Relaxed structures: Pbcm TlF(100) on F-43m AlP(110)

3 cells of TlF(100) on 4 of AlP(110), with [010] along [001]; the film is strained by +2.1% and +2.0% in the plane and −1.2% along its normal. The learned potential PET-MAD placed the film on the substrate, for up to three pairs of terminations. DFT then relaxed up to 6 Å on each side of the interface, with the rest of the substrate held and the rest of the film rigid, and the same atoms of each slab alone.

The interface (40 Al, 36 F, 40 P and 36 Tl atoms), relaxed in r2SCAN+rVV10:
152
Lattice="0 5.4636 0 -15.4534 0 0 0 0 50.4" pbc="T T F"
P -11.595 1.223 7.348
P -7.732 1.223 7.348
P -3.868 1.223 7.348
P -0.005 1.223 7.348
Al -13.526 2.326 7.955
Al -9.663 2.326 7.955
Al -5.799 2.326 7.955
Al -1.936 2.326 7.955
Al -11.591 0.003 9.37
Al -7.728 0.003 9.37
Al -3.864 0.003 9.37
Al -0.001 0.003 9.37
P -13.524 4.099 9.465
P -9.66 4.099 9.465
P -5.797 4.099 9.465
P -1.934 4.099 9.465
P -11.59 1.342 11.363
P -7.727 1.342 11.363
P -3.863 1.342 11.363
P 0 1.342 11.363
Al -13.52 2.717 11.402
Al -9.657 2.717 11.402
Al -5.794 2.717 11.402
Al -1.93 2.717 11.402
Al -11.59 0 13.31
Al -7.727 0 13.31
Al -3.863 0 13.31
Al 0 0 13.31
P -13.522 4.098 13.31
P -9.658 4.098 13.31
P -5.795 4.098 13.31
P -1.932 4.098 13.31
P -11.59 1.366 15.241
P -7.727 1.366 15.241
P -3.863 1.366 15.241
P 0 1.366 15.241
Al -13.522 2.732 15.241
Al -9.658 2.732 15.241
Al -5.795 2.732 15.241
Al -1.932 2.732 15.241
Al -11.59 0 17.173
Al -7.727 0 17.173
Al -3.863 0 17.173
Al 0 0 17.173
P -13.522 4.098 17.173
P -9.658 4.098 17.173
P -5.795 4.098 17.173
P -1.932 4.098 17.173
P -11.59 1.366 19.105
P -7.727 1.366 19.105
P -3.863 1.366 19.105
P 0 1.366 19.105
Al -13.522 2.732 19.105
Al -9.658 2.732 19.105
Al -5.795 2.732 19.105
Al -1.932 2.732 19.105
Al -11.597 0.001 21.044
Al -7.729 5.445 21.015
Al -3.863 5.444 21.013
Al -15.447 5.462 21.039
P -13.521 4.079 21.062
P -9.665 4.08 21.051
P -5.796 4.071 21.053
P -1.927 4.08 21.05
P -15.449 1.386 22.989
P -11.597 1.386 22.998
P -7.73 1.362 22.955
P -3.863 1.358 22.955
Al -9.661 2.742 23.029
Al -5.796 2.719 23.025
Al -1.934 2.737 23.025
Al -13.522 2.775 23.069
Al -7.718 5.072 24.48
Al -3.873 5.066 24.478
Al -11.569 5.165 24.62
Al -0.026 5.15 24.588
P -1.947 3.942 25.043
P -9.644 3.951 25.043
P -5.796 3.92 25.058
P -13.526 4.018 25.075
Tl -11.097 0.052 27.879
Tl -0.641 0.061 27.903
Tl -3.34 2.648 27.939
Tl -13.603 2.549 28.049
Tl -8.397 2.642 27.951
Tl -5.876 0.151 28.055
F -11.003 3.192 28.612
F -0.741 3.19 28.632
F -8.552 5.095 28.57
F -3.206 5.101 28.562
F -13.582 4.985 28.68
F -5.867 3.243 28.759
F -11.056 0.422 30.214
F -0.681 0.41 30.254
F -3.307 2.35 30.393
F -8.436 2.355 30.41
F -5.877 0.391 30.464
F -13.6 2.36 30.532
Tl -11.006 2.815 31.019
Tl -0.74 2.812 31.036
Tl -8.483 5.393 30.998
Tl -3.264 5.392 30.993
Tl -5.869 2.821 31.133
Tl -13.594 5.383 31.078
Tl -11.022 0.067 33.901
Tl -5.871 0.067 33.901
Tl -0.72 0.067 33.901
Tl -13.598 2.686 33.902
Tl -8.447 2.686 33.902
Tl -3.296 2.686 33.902
F -11.023 3.097 34.609
F -5.872 3.097 34.609
F -0.721 3.097 34.609
F -13.599 5.12 34.609
F -8.448 5.12 34.609
F -3.297 5.12 34.609
F -11.023 0.367 36.316
F -5.872 0.367 36.316
F -0.721 0.367 36.316
F -13.599 2.388 36.317
F -8.448 2.388 36.317
F -3.297 2.388 36.317
Tl -11.022 2.8 37.024
Tl -5.871 2.8 37.024
Tl -0.72 2.8 37.024
Tl -13.598 5.418 37.023
Tl -8.447 5.418 37.023
Tl -3.296 5.418 37.023
Tl -11.024 0.062 39.901
Tl -5.873 0.062 39.901
Tl -0.722 0.062 39.901
Tl -13.598 2.688 39.901
Tl -8.447 2.688 39.901
Tl -3.296 2.688 39.901
F -11.024 3.103 40.607
F -5.872 3.103 40.607
F -0.721 3.103 40.607
F -13.603 5.117 40.605
F -8.452 5.117 40.605
F -3.301 5.117 40.605
F -11.025 0.378 42.317
F -5.874 0.378 42.317
F -0.723 0.378 42.317
F -13.601 2.391 42.313
F -8.45 2.391 42.313
F -3.299 2.391 42.313
Tl -11.027 2.796 43.026
Tl -5.876 2.796 43.026
Tl -0.725 2.796 43.026
Tl -13.6 5.435 43.017
Tl -8.449 5.435 43.017
Tl -3.298 5.435 43.017

The strained slab of Pbcm TlF(100) alone (36 F and 36 Tl atoms), relaxed in r2SCAN+rVV10:
72
Lattice="0 5.4636 0 -15.4534 0 0 0 0 28.8" pbc="T T F"
Tl -11.027 0.054 6.85
Tl -5.877 0.053 6.854
Tl -0.724 0.054 6.851
Tl -13.602 2.691 6.855
Tl -8.451 2.692 6.852
Tl -3.3 2.689 6.853
F -11.025 3.094 7.56
F -5.876 3.093 7.563
F -0.724 3.095 7.563
F -13.602 5.116 7.56
F -8.453 5.116 7.562
F -3.299 5.113 7.561
F -11.025 0.375 9.246
F -5.876 0.376 9.248
F -0.723 0.376 9.243
F -13.602 2.37 9.247
F -8.451 2.368 9.246
F -3.3 2.367 9.247
Tl -11.027 2.792 9.961
Tl -5.875 2.791 9.962
Tl -0.723 2.792 9.961
Tl -13.601 5.416 9.96
Tl -8.451 5.414 9.963
Tl -3.299 5.413 9.962
Tl -11.024 0.059 12.838
Tl -5.873 0.059 12.838
Tl -0.722 0.059 12.838
Tl -13.6 2.678 12.839
Tl -8.449 2.678 12.839
Tl -3.298 2.678 12.839
F -11.025 3.089 13.546
F -5.874 3.089 13.546
F -0.723 3.089 13.546
F -13.602 5.112 13.546
F -8.45 5.112 13.546
F -3.299 5.112 13.546
F -11.025 0.359 15.253
F -5.874 0.359 15.253
F -0.723 0.359 15.253
F -13.601 2.38 15.254
F -8.45 2.38 15.254
F -3.299 2.38 15.254
Tl -11.024 2.792 15.961
Tl -5.873 2.792 15.961
Tl -0.722 2.792 15.961
Tl -13.6 5.41 15.96
Tl -8.449 5.41 15.96
Tl -3.298 5.41 15.96
Tl -11.026 0.054 18.838
Tl -5.875 0.054 18.838
Tl -0.724 0.054 18.838
Tl -13.601 2.679 18.838
Tl -8.449 2.679 18.838
Tl -3.298 2.679 18.838
F -11.026 3.095 19.544
F -5.875 3.095 19.544
F -0.724 3.095 19.544
F -13.605 5.108 19.542
F -8.454 5.108 19.542
F -3.303 5.108 19.542
F -11.027 0.37 21.254
F -5.876 0.37 21.254
F -0.725 0.37 21.254
F -13.603 2.383 21.25
F -8.452 2.383 21.25
F -3.301 2.383 21.25
Tl -11.029 2.787 21.963
Tl -5.878 2.787 21.963
Tl -0.727 2.787 21.963
Tl -13.602 5.427 21.954
Tl -8.451 5.427 21.954
Tl -3.3 5.427 21.954
